Relaxed crystal structures

Ba2HfZrO6 (P4/mmm), relaxed in r2SCAN:
{"group": "P4/mmm", "cell": {"a": 5.927, "c": 4.191}, "sites": [["Ba", "2e", 0, 0.5, 0.5], ["Hf", "1a", 0, 0, 0], ["Zr", "1c", 0.5, 0.5, 0], ["O", "1b", 0, 0, 0.5], ["O", "1d", 0.5, 0.5, 0.5], ["O", "4j", 0.249, 0.249, 0]]}

ThZrO4 (P4/mmm), relaxed in r2SCAN:
{"group": "P4/mmm", "cell": {"a": 3.777, "c": 5.387}, "sites": [["Zr", "1a", 0, 0, 0], ["Th", "1d", 0.5, 0.5, 0.5], ["O", "4i", 0, 0.5, 0.2323]]}

Y2ZrO4Te (P4/mmm), relaxed in r2SCAN:
{"group": "P4/mmm", "cell": {"a": 3.771, "c": 8.875}, "sites": [["Zr", "1a", 0, 0, 0], ["Y", "2h", 0.5, 0.5, 0.2701], ["Te", "1b", 0, 0, 0.5], ["O", "4i", 0, 0.5, 0.1404]]}

Lu2ZrO4Te (P4/mmm), relaxed in r2SCAN:
{"group": "P4/mmm", "cell": {"a": 3.729, "c": 8.72}, "sites": [["Zr", "1a", 0, 0, 0], ["Lu", "2h", 0.5, 0.5, 0.2713], ["Te", "1b", 0, 0, 0.5], ["O", "4i", 0, 0.5, 0.1435]]}

Lu2ZrSbO4 (P4/mmm), relaxed in r2SCAN:
{"group": "P4/mmm", "cell": {"a": 3.68, "c": 9.107}, "sites": [["Zr", "1a", 0, 0, 0], ["Lu", "2h", 0.5, 0.5, 0.262], ["Sb", "1b", 0, 0, 0.5], ["O", "4i", 0, 0.5, 0.138]]}

Lu2BiZrO4 (P4/mmm), relaxed in r2SCAN:
{"group": "P4/mmm", "cell": {"a": 3.696, "c": 9.22}, "sites": [["Zr", "1a", 0, 0, 0], ["Lu", "2h", 0.5, 0.5, 0.2578], ["Bi", "1b", 0, 0, 0.5], ["O", "4i", 0, 0.5, 0.1362]]}

Lu2BiZrO4 (P4/mmm), relaxed in r2SCANh:
{"group": "P4/mmm", "cell": {"a": 3.692, "c": 9.219}, "sites": [["Zr", "1a", 0, 0, 0], ["Lu", "2h", 0.5, 0.5, 0.2574], ["Bi", "1b", 0, 0, 0.5], ["O", "4i", 0, 0.5, 0.1358]]}

BiSc2ZrO4 (P4/mmm), relaxed in r2SCAN:
{"group": "P4/mmm", "cell": {"a": 3.624, "c": 8.973}, "sites": [["Zr", "1a", 0, 0, 0], ["Sc", "2h", 0.5, 0.5, 0.2538], ["Bi", "1b", 0, 0, 0.5], ["O", "4i", 0, 0.5, 0.1409]]}

LuZr2SbO4 (P4/mmm), relaxed in r2SCAN:
{"group": "P4/mmm", "cell": {"a": 3.706, "c": 8.588}, "sites": [["Lu", "1a", 0, 0, 0], ["Zr", "2h", 0.5, 0.5, 0.2753], ["Sb", "1b", 0, 0, 0.5], ["O", "4i", 0, 0.5, 0.1588]]}

Lu2ZrSbO4 (P4/mmm), relaxed in r2SCAN:
{"group": "P4/mmm", "cell": {"a": 5.266, "c": 9.107}, "sites": [["Lu", "2f", 0, 0.5, 0], ["Zr", "2g", 0, 0, 0.2494], ["Lu", "2h", 0.5, 0.5, 0.2651], ["Sb", "2e", 0, 0.5, 0.5], ["O", "8r", 0.2457, 0.2457, 0.1494]]}

Lu3Bi2Zr3O8 (P4/mmm), relaxed in r2SCAN:
{"group": "P4/mmm", "cell": {"a": 3.714, "c": 17.924}, "sites": [["Zr", "1a", 0, 0, 0], ["O", "4i", 0, 0.5, 0.0699], ["Lu", "2h", 0.5, 0.5, 0.1322], ["Bi", "2g", 0, 0, 0.2544], ["Zr", "2h", 0.5, 0.5, 0.3693], ["O", "4i", 0, 0.5, 0.4238], ["Lu", "1b", 0, 0, 0.5]]}

YZr2SbO4 (P4/mmm), relaxed in r2SCAN:
{"group": "P4/mmm", "cell": {"a": 3.726, "c": 8.653}, "sites": [["Y", "1a", 0, 0, 0], ["Zr", "2h", 0.5, 0.5, 0.2768], ["Sb", "1b", 0, 0, 0.5], ["O", "4i", 0, 0.5, 0.1622]]}

ThZr2SbO4 (P4/mmm), relaxed in r2SCAN:
{"group": "P4/mmm", "cell": {"a": 3.82, "c": 8.495}, "sites": [["Th", "1a", 0, 0, 0], ["Zr", "2h", 0.5, 0.5, 0.2979], ["Sb", "1b", 0, 0, 0.5], ["O", "4i", 0, 0.5, 0.1685]]}
